Relaxed point defects in Ca4Bi2O9 (P-3c1)

Each is one defect in a periodic cell, named by the atoms that it adds and removes. Nearby atoms may have rearranged, and its site needn't be the most stable one. Unless it was free, the lattice is the bulk crystal's, which may come from another functional.

Ca in place of one O atom (Bi12Ca25O53, charge -1, atomic moments summing to 0.8 μB), loosely relaxed in r2SCAN:
90
Lattice="8.6295 4.9822 0 0 9.9644 0 0 0 15.1212" pbc="T T T"
Ca 0.07 9.715 0.044
Ca 5.751 13.282 0.289
Ca 0.062 3.373 0.44
Ca 2.866 8.298 0.352
O 6.717 5.261 1.13
O 1.14 1.539 1.201
O 3.663 3.313 1.281
O 1.022 5.144 1.341
O 0.796 8.111 1.289
O 6.532 8.235 1.345
O 3.885 10.159 1.327
O 6.866 11.471 1.304
O 3.94 6.542 1.356
Bi 2.884 4.983 2.224
Bi 5.756 9.968 2.207
Bi 8.603 5.052 2.656
Ca 2.884 1.682 2.853
Ca 0.012 6.656 2.89
Ca 5.74 6.654 2.914
O 2.09 3.64 3.783
O 4.446 4.96 3.776
O 2.122 6.336 3.787
O 4.951 8.636 3.788
O 7.31 9.947 3.783
O 4.998 11.341 3.775
O 7.604 6.299 4.2
O 1.605 10.243 4.174
O 8.025 13.454 4.191
Ca 8.626 8.283 4.732
Ca 2.833 8.359 4.693
Ca 5.801 13.299 4.727
Bi 2.883 4.992 5.371
Bi 5.751 9.985 5.368
Bi 0.001 0.008 5.691
O 3.992 3.469 6.227
O 1.01 4.8 6.23
O 3.638 6.728 6.201
O 6.89 8.535 6.294
O 3.912 9.742 6.273
O 6.453 11.688 6.302
O 0.732 1.785 6.445
O 6.718 4.745 6.427
O 1.181 8.446 6.414
Ca 5.744 6.708 7.137
Ca 2.912 11.633 7.181
Ca 8.608 11.619 7.179
Ca 2.914 8.27 7.946
Ca 0.027 3.4 7.969
Ca 5.687 3.351 7.978
O 7.445 6.569 8.712
O 7.883 13.217 8.741
O 2.166 3.305 8.824
O 4.688 5.265 8.783
O 1.739 6.516 8.837
O 1.909 10.182 8.762
O 5.018 8.275 8.861
O 7.634 10.205 8.932
O 4.64 11.485 8.901
Bi 8.603 5.046 9.46
Bi 2.87 5.026 9.761
Bi 5.755 9.974 9.771
Ca 2.853 1.677 10.42
Ca 5.713 6.633 10.382
Ca 0.013 6.765 10.43
O 0.613 1.563 10.933
O 7.01 4.838 10.976
O 0.849 8.826 11.157
O 3.667 3.634 11.259
O 1.299 5.083 11.267
O 3.648 6.362 11.297
O 4.194 9.978 11.342
O 6.484 8.566 11.363
O 6.581 11.262 11.365
Ca 0.038 3.493 12.031
Ca 2.838 8.3 12.244
Ca 5.765 13.271 12.186
Bi 8.547 5.168 12.525
Bi 5.731 9.937 12.926
Bi 2.887 4.949 12.993
O 1.557 3.264 13.737
O 7.616 13.349 13.709
O 4.932 4.797 13.762
O 2.086 6.78 13.834
O 4.63 8.433 13.809
O 7.588 9.595 13.813
O 1.844 9.796 13.764
O 4.989 11.67 13.781
Ca 2.871 1.659 14.726
Ca 0.005 6.529 14.726
Ca 5.551 6.646 14.879

Ca in place of one Bi atom (Bi11Ca25O54, charge -3), relaxed in r2SCAN:
90
Lattice="8.6295 4.9822 0 0 9.9644 0 0 0 15.1212" pbc="T T T"
Ca 0.013 3.232 0.378
Ca 5.827 3.378 0.377
Ca 2.789 8.337 0.382
O 1.255 1.653 1.224
O 6.568 5.24 1.225
O 0.803 8.05 1.225
O 3.746 3.313 1.343
O 1.001 5.065 1.338
O 3.885 6.562 1.336
O 6.513 8.258 1.321
O 3.894 10.158 1.321
O 6.849 11.47 1.318
Ca 8.628 4.981 2.091
Bi 2.877 4.979 2.205
Bi 5.751 9.961 2.215
Ca 2.799 1.643 2.867
Ca 5.805 6.582 2.867
Ca 0.026 6.716 2.867
O 2.108 3.636 3.815
O 4.424 4.988 3.814
O 2.099 6.318 3.814
O 4.988 8.604 3.805
O 7.311 9.98 3.803
O 4.96 11.304 3.805
O 7.732 6.352 3.954
O 1.638 10.056 3.953
O 7.891 13.482 3.952
Ca 2.849 8.331 4.659
Ca 8.617 8.264 4.657
Ca 5.792 13.293 4.656
Bi 0.002 9.962 5.294
Bi 2.877 4.979 5.37
Bi 5.754 9.962 5.361
O 0.719 1.721 6.336
O 3.965 3.449 6.272
O 6.777 4.742 6.331
O 1.008 4.805 6.271
O 3.656 6.685 6.276
O 1.135 8.477 6.333
O 6.869 8.484 6.298
O 3.916 9.736 6.297
O 6.476 11.666 6.299
Ca 5.801 6.629 7.161
Ca 2.843 11.593 7.163
Ca 8.621 11.673 7.162
Ca 0.007 3.331 7.881
Ca 5.74 3.321 7.881
Ca 2.883 8.29 7.882
O 2.116 3.253 8.869
O 4.758 5.185 8.873
O 1.759 6.51 8.871
O 7.52 6.531 8.903
O 4.997 8.233 8.883
O 1.896 10.149 8.906
O 7.636 10.172 8.888
O 4.631 11.492 8.884
O 7.847 13.215 8.902
Bi 0.001 0.002 9.735
Bi 2.877 4.984 9.723
Bi 5.753 9.967 9.738
Ca 2.875 1.66 10.466
Ca 0.002 6.648 10.466
Ca 5.757 6.642 10.466
O 0.764 1.351 11.315
O 3.669 3.649 11.297
O 1.326 4.963 11.299
O 7.082 4.969 11.315
O 3.637 6.338 11.297
O 0.787 8.632 11.315
O 6.528 8.625 11.318
O 4.207 9.964 11.318
O 6.529 11.307 11.318
Ca 2.882 8.315 12.211
Ca 8.62 8.303 12.211
Ca 5.76 13.279 12.209
Bi 0.002 0.001 12.926
Bi 2.879 4.983 12.891
Bi 5.755 9.965 12.927
O 1.78 3.458 13.745
O 4.75 4.794 13.744
O 2.102 6.697 13.742
O 7.812 6.703 13.733
O 1.901 9.809 13.735
O 7.548 13.382 13.733
O 4.634 8.45 13.769
O 7.63 9.752 13.77
O 4.996 11.693 13.765
Ca 2.889 1.704 14.836
Ca 0.035 6.609 14.834
Ca 5.706 6.628 14.837

Ca in place of one Bi atom (Bi11Ca25O54, charge -2, atomic moments summing to 0.8 μB), relaxed in r2SCAN:
90
Lattice="8.6295 4.9822 0 0 9.9644 0 0 0 15.1212" pbc="T T T"
Ca 8.612 8.275 0.336
Ca 5.797 13.298 0.341
Ca 2.835 8.324 0.365
O 1.231 1.666 1.234
O 6.568 5.218 1.24
O 0.827 8.057 1.242
O 3.708 3.293 1.334
O 1.004 5.093 1.33
O 3.916 6.538 1.329
O 6.506 8.252 1.309
O 3.894 10.167 1.31
O 6.854 11.464 1.306
Bi 2.876 4.981 2.211
Ca 0.002 9.938 2.164
Bi 5.751 9.961 2.21
Ca 5.793 6.612 2.895
Ca 0.011 6.686 2.885
Ca 2.84 11.598 2.902
O 2.106 3.633 3.798
O 4.427 4.982 3.798
O 2.1 6.318 3.802
O 4.974 8.616 3.792
O 7.307 9.963 3.79
O 4.978 11.31 3.793
O 7.733 6.344 3.947
O 1.629 10.058 3.945
O 7.896 13.487 3.942
Ca 2.845 8.329 4.663
Ca 8.62 8.262 4.664
Ca 5.792 13.297 4.665
Bi 0.004 9.965 5.319
Bi 2.877 4.978 5.369
Bi 5.754 9.961 5.364
O 0.726 1.723 6.331
O 3.967 3.447 6.259
O 6.778 4.746 6.325
O 1.006 4.805 6.258
O 3.658 6.686 6.263
O 1.13 8.472 6.325
O 6.867 8.477 6.286
O 3.911 9.743 6.284
O 6.484 11.667 6.286
Ca 5.797 6.631 7.171
Ca 2.848 11.596 7.174
Ca 8.621 11.667 7.174
Ca 0.007 3.331 7.886
Ca 5.741 3.321 7.886
Ca 2.883 8.29 7.885
O 2.117 3.256 8.868
O 4.757 5.185 8.872
O 1.76 6.51 8.87
O 7.524 6.531 8.907
O 4.996 8.236 8.881
O 1.894 10.146 8.91
O 7.634 10.17 8.887
O 4.634 11.492 8.883
O 7.846 13.218 8.906
Bi 0.001 0.003 9.74
Bi 2.877 4.985 9.723
Bi 5.753 9.967 9.738
Ca 2.877 1.664 10.462
Ca 0.004 6.645 10.463
Ca 5.752 6.643 10.462
O 0.773 1.347 11.329
O 3.668 3.65 11.302
O 1.326 4.964 11.304
O 7.082 4.982 11.33
O 3.637 6.339 11.303
O 0.777 8.627 11.331
O 6.525 8.623 11.323
O 4.206 9.968 11.325
O 6.531 11.308 11.323
Ca 2.878 8.317 12.208
Ca 8.621 8.301 12.199
Ca 5.762 13.283 12.197
Bi 0.001 0.004 12.921
Bi 2.878 4.983 12.888
Bi 5.757 9.966 12.915
O 1.774 3.462 13.753
O 4.746 4.784 13.753
O 2.114 6.698 13.753
O 7.824 6.699 13.768
O 4.636 8.455 13.774
O 1.884 9.802 13.772
O 7.631 9.762 13.767
O 5 11.694 13.766
O 7.542 13.404 13.769
Ca 2.9 1.699 14.794
Ca 0.038 6.619 14.807
Ca 5.696 6.633 14.805

Bi in place of one O atom (Bi13Ca24O53, charge +1), loosely relaxed in r2SCAN:
90
Lattice="8.6295 4.9822 0 0 9.9644 0 0 0 15.1212" pbc="T T T"
Ca 0.067 3.367 0.349
Ca 5.729 3.35 0.294
O 1.166 8.014 1.25
O 3.471 9.951 1.211
O 6.699 8.115 1.345
O 7.079 11.778 1.326
O 1.135 1.676 1.355
O 3.684 3.352 1.355
O 1.074 5.175 1.377
O 6.336 5.235 1.356
O 3.806 6.924 1.562
Bi 8.396 5.035 1.906
Bi 5.875 10.047 1.961
Bi 2.913 5.047 2.268
Bi 2.727 8.548 2.575
Ca 2.864 1.828 2.826
Ca 5.85 6.749 3.012
Ca 8.623 11.595 2.959
O 2.075 3.71 3.796
O 4.429 5.023 3.824
O 8.021 6.263 3.804
O 7.234 9.973 3.775
O 2.16 6.431 3.883
O 4.781 8.5 3.946
O 4.756 11.277 3.928
O 8.104 13.575 3.947
Ca 8.585 8.334 4.628
Ca 5.777 13.215 4.595
Ca 2.983 8.119 5.319
Bi 5.702 9.969 5.331
Bi 2.881 4.884 5.446
Bi 8.467 4.99 5.492
O 0.806 1.7 6.188
O 4 3.359 6.216
O 0.977 4.768 6.233
O 6.589 4.823 6.238
O 6.834 8.432 6.209
O 6.524 11.678 6.221
O 1.077 8.568 6.399
O 3.963 9.712 6.485
O 3.576 6.483 6.568
Ca 2.888 11.575 7.244
Ca 8.608 11.623 7.215
Ca 5.727 6.693 7.301
Ca 8.623 8.318 7.891
Ca 5.727 13.264 7.891
Ca 2.848 8.328 8.205
O 2.13 3.261 8.809
O 7.508 6.516 8.832
O 7.847 13.226 8.838
O 4.803 5.156 8.912
O 1.731 6.502 8.907
O 1.854 10.196 8.933
O 7.62 10.177 8.851
O 4.624 11.517 8.9
O 4.969 8.242 8.973
Bi 2.898 4.967 9.689
Bi 8.578 4.986 9.714
Bi 5.758 10.008 9.734
Ca 2.837 1.705 10.487
Ca 5.775 6.662 10.516
Ca 8.628 11.594 10.478
O 1.342 4.901 11.25
O 3.642 6.321 11.244
O 0.69 1.379 11.277
O 3.695 3.643 11.305
O 7.052 4.961 11.324
O 0.743 8.633 11.259
O 6.571 8.685 11.297
O 4.218 10.026 11.3
O 6.531 11.359 11.34
Ca 2.884 8.322 11.922
Ca 5.746 3.335 12.242
Ca 8.623 8.325 12.236
Bi 2.88 4.973 12.828
Bi 8.623 5.004 12.847
Bi 5.771 9.998 12.876
O 2.001 6.694 13.545
O 4.721 8.368 13.594
O 1.92 9.837 13.574
O 1.787 3.49 13.764
O 4.71 4.874 13.794
O 7.928 6.684 13.831
O 7.6 9.79 13.823
O 4.96 11.645 13.856
O 7.571 13.497 13.853
Ca 2.775 1.663 14.748
Ca 0.021 6.652 14.783
Ca 5.849 6.709 14.789
Ca 2.886 8.256 14.849

Bi in place of one O atom (Bi13Ca24O53, charge +3), loosely relaxed in r2SCAN:
90
Lattice="8.6295 4.9822 0 0 9.9644 0 0 0 15.1212" pbc="T T T"
Ca 5.668 3.333 0.23
Ca 8.591 8.326 0.304
Ca 2.79 8.37 0.274
O 6.641 5.207 1.097
O 3.833 6.497 1.108
O 6.444 8.403 1.14
O 3.603 3.249 1.322
O 0.934 5.198 1.35
O 0.733 8.315 1.367
O 3.804 10.179 1.374
O 6.806 11.605 1.371
O 1.033 1.498 1.516
Bi 2.837 5.001 2.106
Bi 8.378 4.989 2.128
Bi 5.715 10.047 2.148
Ca 5.633 6.756 2.34
Ca 2.869 1.725 2.871
Ca 8.602 11.645 2.909
O 2.125 3.705 3.719
O 4.47 5.123 3.716
O 7.641 6.367 3.667
O 2.11 6.383 3.784
O 5 8.496 3.809
O 7.239 9.964 3.754
O 4.901 11.261 3.811
O 7.987 13.68 3.787
Ca 0.025 3.305 4.544
Ca 5.755 3.326 4.588
Bi 2.763 8.368 4.687
Ca 5.789 6.627 4.97
Bi 2.826 4.976 5.322
Bi 5.769 9.994 5.364
Bi 8.528 4.982 5.76
O 3.723 6.838 6.017
O 0.871 1.909 6.142
O 3.947 3.476 6.149
O 0.95 4.869 6.142
O 6.77 8.339 6.189
O 3.855 9.728 6.194
O 6.512 11.729 6.194
O 6.398 4.964 6.299
O 1.318 8.214 6.287
Ca 2.865 1.714 7.225
Ca 8.618 11.611 7.258
Ca 5.676 6.728 7.703
Ca 0.038 3.353 7.877
Ca 5.678 3.365 7.928
Ca 2.796 8.359 8.065
O 7.861 13.344 8.75
O 2.12 3.313 8.84
O 1.77 10.246 8.808
O 7.565 10.166 8.843
O 4.612 11.493 8.842
O 1.754 6.495 8.868
O 4.713 5.185 8.996
O 7.515 6.612 8.952
O 4.87 8.298 9.037
Bi 2.819 4.996 9.817
Bi 8.581 5.04 9.782
Bi 5.724 10.025 9.794
Ca 2.828 1.689 10.443
Ca 8.59 11.665 10.448
Ca 5.698 6.691 10.672
O 7.033 4.997 11.349
O 0.733 8.655 11.298
O 6.512 11.357 11.333
O 0.744 1.358 11.352
O 3.539 3.652 11.377
O 1.254 5.031 11.352
O 3.584 6.355 11.386
O 6.498 8.677 11.38
O 4.177 10.048 11.358
Ca 5.672 3.34 12.166
Ca 8.604 8.334 12.201
Ca 2.826 8.366 12.181
Bi 2.785 5.028 12.946
Bi 8.585 4.992 12.916
Bi 5.726 10.015 12.932
O 4.681 4.8 13.752
O 7.848 6.726 13.789
O 2.02 6.761 13.784
O 4.57 8.507 13.765
O 1.812 9.806 13.806
O 7.592 9.808 13.811
O 4.933 11.712 13.806
O 7.472 13.44 13.776
O 1.714 3.501 13.852
Ca 5.684 6.679 14.477
Ca 2.831 1.678 14.713
Ca 8.569 11.659 14.755

Bi in place of one O atom (Bi13Ca24O53, charge +5), loosely relaxed in r2SCAN:
90
Lattice="8.6295 4.9822 0 0 9.9644 0 0 0 15.1212" pbc="T T T"
Ca 2.823 8.349 0.387
Ca 5.77 13.244 0.361
O 0.853 1.698 0.974
O 6.744 8.254 1.074
O 6.738 5.26 1.159
O 3.646 3.268 1.35
O 1.024 5.246 1.345
O 0.707 8.287 1.268
O 3.872 10.194 1.311
O 6.907 11.47 1.299
O 3.962 6.593 1.409
Bi 8.585 5.035 2.079
Bi 5.779 9.956 2.1
Ca 0.079 3.439 2.231
Bi 2.897 5.005 2.203
Ca 5.762 6.569 2.96
Ca 3.003 11.645 2.996
Ca 8.609 11.73 2.973
O 7.982 6.529 3.592
O 5.029 8.62 3.642
O 7.415 9.811 3.648
O 1.529 9.984 3.617
O 1.957 3.625 3.702
O 5.127 11.301 3.713
O 7.742 13.766 3.67
O 4.4 4.92 3.771
O 2.096 6.301 3.791
Ca 2.902 8.311 4.566
Ca 5.751 13.283 4.687
Ca 0.018 3.315 4.945
Bi 0.014 9.959 5.278
Bi 5.771 9.951 5.299
Bi 2.883 5.002 5.366
O 1.105 8.418 6.11
O 3.885 9.787 6.128
O 3.936 3.432 6.221
O 6.785 4.844 6.189
O 3.671 6.717 6.197
O 6.576 11.636 6.202
O 0.774 1.641 6.271
O 1.054 4.798 6.31
O 6.805 8.441 6.266
Ca 5.728 6.632 7.235
Ca 0.044 6.672 7.184
Ca 2.891 11.577 7.215
Ca 2.883 8.28 7.846
Ca 8.626 8.295 7.796
Ca 5.731 13.242 7.867
O 7.848 13.234 8.818
O 4.734 5.101 8.885
O 1.763 6.507 8.869
O 4.952 8.188 8.908
O 1.882 10.153 8.87
O 4.643 11.455 8.877
O 1.882 3.253 9.097
O 7.607 6.657 9.066
O 7.686 9.922 9.1
Bi 0.01 9.944 9.668
Bi 2.854 4.991 9.757
Bi 5.7 9.908 9.762
Ca 8.587 11.658 10.44
Ca 5.707 6.557 10.484
Ca 2.88 11.552 10.505
Ca 8.609 8.339 10.819
O 0.908 8.579 11.227
O 7.12 4.877 11.333
O 6.507 11.243 11.339
O 3.523 3.585 11.39
O 1.279 5.077 11.378
O 3.665 6.238 11.37
O 4.196 9.919 11.353
O 0.732 1.316 11.468
O 6.462 8.494 11.462
Ca 5.662 3.271 12.191
Ca 2.971 8.211 12.209
Bi 0.112 9.699 12.768
Bi 2.767 4.942 12.903
Bi 5.74 9.934 12.902
O 7.699 9.771 13.737
O 4.6 4.647 13.839
O 1.883 9.76 13.799
O 5.052 11.645 13.822
O 7.524 13.37 13.759
O 1.629 3.366 13.852
O 2.166 6.671 13.857
O 4.661 8.453 13.867
Bi 8.289 7.855 14.34
Ca 5.377 6.525 14.832
Ca 0.044 6.571 14.819
Ca 2.949 11.653 14.782

Bi in place of one O atom (Bi13Ca24O53, charge -1), loosely relaxed in r2SCAN:
90
Lattice="8.6295 4.9822 0 0 9.9644 0 0 0 15.1212" pbc="T T T"
Ca 2.858 8.318 0.324
Ca 5.578 13.125 0.28
Ca 8.584 8.297 0.449
O 0.681 8.127 1.131
O 3.53 3.345 1.217
O 0.98 5.134 1.32
O 6.535 5.058 1.294
O 6.825 11.409 1.298
O 3.895 6.566 1.399
O 6.49 8.168 1.38
O 3.853 10.17 1.371
O 1.16 1.689 1.457
Bi 2.829 5.001 2.232
Bi 5.732 9.926 2.23
Bi 0.065 0.172 2.7
Ca 2.938 1.74 2.926
Ca 8.581 11.654 2.877
Ca 5.704 6.619 2.967
O 2.071 3.67 3.806
O 4.409 4.937 3.772
O 2.076 6.363 3.77
O 4.957 8.63 3.815
O 7.316 9.941 3.779
O 5.038 11.349 3.793
O 7.625 6.306 4.19
O 1.643 10.263 4.207
O 8.079 13.472 4.206
Ca 8.625 8.296 4.737
Ca 2.836 8.356 4.708
Ca 5.836 13.323 4.715
Bi 2.884 4.997 5.379
Bi 5.776 10.002 5.389
Bi 0.014 9.961 5.727
O 4.021 3.476 6.2
O 1.017 4.803 6.239
O 3.655 6.737 6.18
O 6.912 8.553 6.31
O 3.932 9.741 6.268
O 6.492 11.71 6.296
O 0.74 1.798 6.419
O 6.716 4.765 6.417
O 1.203 8.439 6.434
Ca 5.754 6.733 7.148
Ca 2.933 11.645 7.131
Ca 0.001 6.628 7.207
Ca 0.074 3.387 7.994
Ca 5.689 3.373 7.983
Ca 2.942 8.299 7.964
O 2.243 3.333 8.746
O 7.469 6.562 8.678
O 1.909 10.229 8.679
O 7.889 13.212 8.732
O 4.711 5.317 8.766
O 1.796 6.536 8.847
O 4.698 11.453 8.838
O 5.045 8.278 8.871
O 7.69 10.196 8.974
Bi 0 0.06 9.438
Bi 2.913 5.021 9.761
Bi 5.793 9.972 9.779
Ca 2.938 1.708 10.333
Ca 5.758 6.623 10.387
Ca 0.075 6.822 10.436
O 0.697 1.739 10.8
O 7.122 4.902 10.972
O 3.804 3.623 11.145
O 1.027 8.922 11.065
O 1.356 5.119 11.238
O 4.197 9.996 11.326
O 3.732 6.289 11.4
O 6.445 8.58 11.375
O 6.62 11.281 11.384
Ca 8.606 8.618 11.992
Ca 5.863 3.387 12.165
Ca 2.9 8.251 12.245
Bi 0.243 0.512 12.453
Bi 5.689 9.999 12.934
Bi 3.015 4.926 13.018
O 0.863 2.459 13.666
O 5.086 4.866 13.729
O 4.8 11.699 13.722
O 4.657 8.462 13.841
O 1.888 9.687 13.83
O 7.546 9.655 13.82
O 2.204 6.76 13.855
O 7.464 13.094 13.908
Ca 0.097 6.419 14.697
Ca 2.694 1.641 14.773
Ca 5.505 6.648 14.927
Bi 8.337 14.617 15.076

Bi in place of one O atom (Bi13Ca24O53, charge -3), loosely relaxed in r2SCAN:
90
Lattice="8.6295 4.9822 0 0 9.9644 0 0 0 15.1212" pbc="T T T"
Ca 5.768 3.357 0.169
Ca 2.783 8.381 0.419
Ca 8.623 8.387 0.791
O 0.752 8.074 1.243
O 3.645 3.428 1.263
O 6.457 5.255 1.257
O 3.876 10.239 1.312
O 6.826 11.464 1.266
O 6.444 8.197 1.396
O 1.188 1.727 1.509
O 1.044 5.18 1.452
O 3.792 6.709 1.677
Bi 8.543 4.967 2.099
Bi 5.728 9.984 2.19
Bi 2.884 4.995 2.345
Ca 8.622 11.682 2.896
Ca 5.764 6.633 3.023
Ca 2.873 11.596 2.957
O 7.32 9.943 3.742
O 4.951 8.672 3.794
O 5.027 11.357 3.807
O 2.174 3.601 3.883
O 4.452 4.982 3.911
O 2.043 6.273 3.928
O 1.61 9.988 3.915
O 7.728 6.302 4
O 7.884 13.49 3.978
Ca 0.023 3.279 4.56
Ca 2.867 8.289 4.668
Ca 5.801 13.297 4.763
Bi 5.768 9.977 5.35
Bi 0.044 9.928 5.375
Bi 2.906 4.975 5.465
O 0.83 1.72 6.219
O 0.985 4.817 6.219
O 6.866 8.424 6.166
O 3.998 3.441 6.349
O 3.71 6.71 6.267
O 1.18 8.438 6.326
O 3.92 9.748 6.253
O 6.547 11.64 6.32
O 6.83 4.736 6.388
Ca 5.83 6.626 7.2
Ca 0.054 6.68 7.247
Ca 2.889 11.577 7.238
Ca 0.012 3.311 7.598
Ca 2.951 8.292 7.922
Ca 5.786 13.275 8.004
O 4.749 5.228 8.775
O 1.824 6.513 8.842
O 1.936 10.126 8.847
O 4.672 11.411 8.802
O 1.98 3.27 8.882
O 7.673 6.636 8.89
O 5.091 8.242 8.859
O 7.947 13.211 8.865
O 7.763 9.988 8.964
Bi 2.912 4.989 9.766
Bi 0.069 9.964 9.764
Bi 5.808 9.964 9.779
Ca 0.19 3.317 10.448
Ca 5.727 6.591 10.401
Ca 0.057 6.713 10.528
Ca 2.985 11.516 10.487
O 3.767 3.568 11.066
O 7.085 4.964 11.125
O 6.519 11.397 11.142
O 0.834 1.359 11.229
O 1.332 5.002 11.248
O 6.778 8.466 11.303
O 4.275 9.825 11.275
O 3.692 6.237 11.364
O 0.909 8.634 11.365
Ca 5.799 3.434 12.108
Ca 3.021 8.19 12.341
Bi 2.94 4.827 13.039
Bi 0.116 9.812 13.055
Bi 5.547 10.377 13.144
Bi 7.312 7.769 13.272
O 5.034 4.966 13.637
O 4.464 12.153 13.685
O 7.522 13.022 13.654
O 2.108 9.691 13.836
O 0.706 2.549 13.866
O 4.812 8.4 13.853
O 2.317 6.686 13.962
O 7.681 9.636 14.07
Ca 2.592 1.727 14.813
Ca 0.14 6.545 14.767
Ca 5.186 6.573 15.086

Bi in place of one O atom (Bi13Ca24O53, charge +2, atomic moments summing to 0.9 μB), loosely relaxed in r2SCAN:
90
Lattice="8.6295 4.9822 0 0 9.9644 0 0 0 15.1212" pbc="T T T"
Ca 5.651 3.334 0.251
Ca 8.613 8.345 0.321
Ca 2.802 8.354 0.283
O 6.665 5.223 1.032
O 3.843 6.484 1.083
O 6.452 8.409 1.107
O 3.589 3.261 1.331
O 0.739 8.309 1.34
O 6.806 11.589 1.349
O 0.97 5.2 1.359
O 3.801 10.179 1.366
O 1.049 1.484 1.476
Bi 8.379 4.983 2.091
Bi 5.713 10.036 2.147
Bi 2.868 5.021 2.189
Ca 5.65 6.744 2.306
Ca 2.862 1.742 2.879
Ca 8.617 11.636 2.912
O 4.537 5.136 3.646
O 7.67 6.379 3.629
O 7.244 9.964 3.743
O 7.897 13.661 3.697
O 2.132 3.708 3.76
O 2.126 6.414 3.785
O 5.014 8.504 3.764
O 4.904 11.258 3.79
Ca 0.025 3.321 4.562
Ca 5.706 3.329 4.572
Bi 2.788 8.36 4.693
Ca 5.76 6.618 4.935
Bi 5.777 10.008 5.356
Bi 2.777 4.95 5.5
Bi 8.54 4.991 5.649
O 3.809 7.008 6.066
O 0.831 1.896 6.189
O 4.012 3.323 6.174
O 0.765 4.836 6.178
O 6.741 8.332 6.178
O 3.867 9.803 6.191
O 6.543 11.733 6.18
O 6.455 4.978 6.286
O 1.294 8.227 6.293
Ca 2.845 1.689 7.243
Ca 8.599 11.626 7.265
Ca 5.681 6.741 7.677
Ca 5.671 3.347 7.893
Ca 0.006 3.36 7.872
Ca 2.819 8.35 8.024
O 2.101 3.316 8.843
O 1.785 10.213 8.85
O 7.837 13.326 8.799
O 1.759 6.5 8.864
O 7.555 10.171 8.871
O 4.611 11.5 8.873
O 4.703 5.186 8.969
O 7.504 6.608 8.976
O 4.877 8.296 9.048
Bi 2.819 4.996 9.811
Bi 8.577 5.031 9.788
Bi 5.717 10.026 9.812
Ca 2.822 1.691 10.453
Ca 8.59 11.665 10.455
Ca 5.699 6.684 10.656
O 1.257 5.027 11.35
O 0.724 8.649 11.318
O 0.742 1.353 11.359
O 3.547 3.655 11.371
O 7.028 5.002 11.367
O 3.586 6.355 11.381
O 6.484 8.667 11.399
O 4.175 10.057 11.375
O 6.52 11.349 11.357
Ca 5.676 3.336 12.17
Ca 8.601 8.332 12.199
Ca 2.825 8.368 12.177
Bi 2.787 5.027 12.948
Bi 8.584 4.988 12.928
Bi 5.729 10.017 12.95
O 4.688 4.797 13.739
O 1.715 3.492 13.834
O 7.858 6.735 13.787
O 2.017 6.764 13.766
O 4.565 8.507 13.765
O 1.816 9.802 13.807
O 7.605 9.811 13.809
O 4.925 11.715 13.813
O 7.47 13.43 13.779
Ca 5.69 6.68 14.465
Ca 2.822 1.675 14.741
Ca 8.578 11.659 14.774

Bi in place of one O atom (Bi13Ca24O53, charge +4, atomic moments summing to 0.8 μB), loosely relaxed in r2SCAN:
90
Lattice="8.6295 4.9822 0 0 9.9644 0 0 0 15.1212" pbc="T T T"
Ca 5.782 13.21 0.317
Ca 2.841 8.346 0.365
O 0.867 1.675 1
O 6.714 8.246 1.12
O 6.739 5.231 1.173
O 1.02 5.219 1.342
O 0.724 8.274 1.276
O 3.876 10.183 1.327
O 6.908 11.455 1.304
O 3.652 3.257 1.35
O 3.972 6.578 1.407
Bi 8.592 5.019 2.083
Bi 5.779 9.946 2.113
Ca 0.073 3.416 2.234
Bi 2.901 4.993 2.194
Ca 5.762 6.57 2.957
Ca 3.001 11.639 2.991
Ca 8.613 11.716 2.963
O 7.978 6.518 3.601
O 1.532 9.981 3.631
O 1.955 3.619 3.702
O 5.027 8.615 3.671
O 7.416 9.809 3.656
O 5.124 11.299 3.724
O 7.755 13.75 3.679
O 4.4 4.915 3.771
O 2.101 6.296 3.781
Ca 2.898 8.306 4.575
Ca 5.754 13.282 4.69
Ca 0.017 3.32 4.946
Bi 0.019 9.956 5.288
Bi 5.764 9.954 5.312
Bi 2.884 5.001 5.367
O 1.1 8.407 6.11
O 3.874 9.796 6.134
O 3.94 3.431 6.22
O 6.78 4.848 6.178
O 3.667 6.719 6.197
O 6.578 11.638 6.208
O 0.784 1.648 6.258
O 1.052 4.805 6.308
O 6.806 8.445 6.268
Ca 5.731 6.637 7.244
Ca 0.037 6.671 7.227
Ca 2.884 11.588 7.243
Ca 8.622 8.285 7.796
Ca 2.862 8.301 7.86
Ca 5.754 13.261 7.889
O 7.87 13.248 8.833
O 4.718 5.122 8.856
O 1.758 6.528 8.884
O 4.95 8.208 8.875
O 1.862 10.149 8.875
O 4.653 11.467 8.863
O 7.592 6.66 9.028
O 1.904 3.267 9.061
O 7.698 9.952 9.077
Bi 5.708 9.915 9.744
Bi 2.853 5.004 9.75
Bi 8.627 4.986 9.752
Ca 5.702 6.569 10.472
Ca 2.877 11.552 10.505
Ca 8.589 11.698 10.484
Ca 8.613 8.345 10.786
O 7.069 4.901 11.292
O 0.833 8.622 11.339
O 4.191 9.895 11.322
O 6.492 11.243 11.314
O 0.745 1.348 11.381
O 3.545 3.598 11.365
O 1.283 5.075 11.371
O 3.651 6.264 11.358
O 6.474 8.507 11.431
Ca 2.914 8.239 12.225
Ca 5.699 13.243 12.178
Bi 2.79 4.941 12.886
Bi 0.051 9.802 12.917
Bi 5.725 9.927 12.877
O 7.685 9.801 13.711
O 1.651 3.362 13.831
O 4.619 4.645 13.827
O 4.705 8.412 13.846
O 1.979 9.729 13.815
O 5.006 11.623 13.792
O 7.483 13.247 13.75
O 2.186 6.644 13.87
Bi 8.303 7.895 14.324
Ca 5.402 6.508 14.832
Ca 0.049 6.576 14.8
Ca 2.937 11.618 14.775
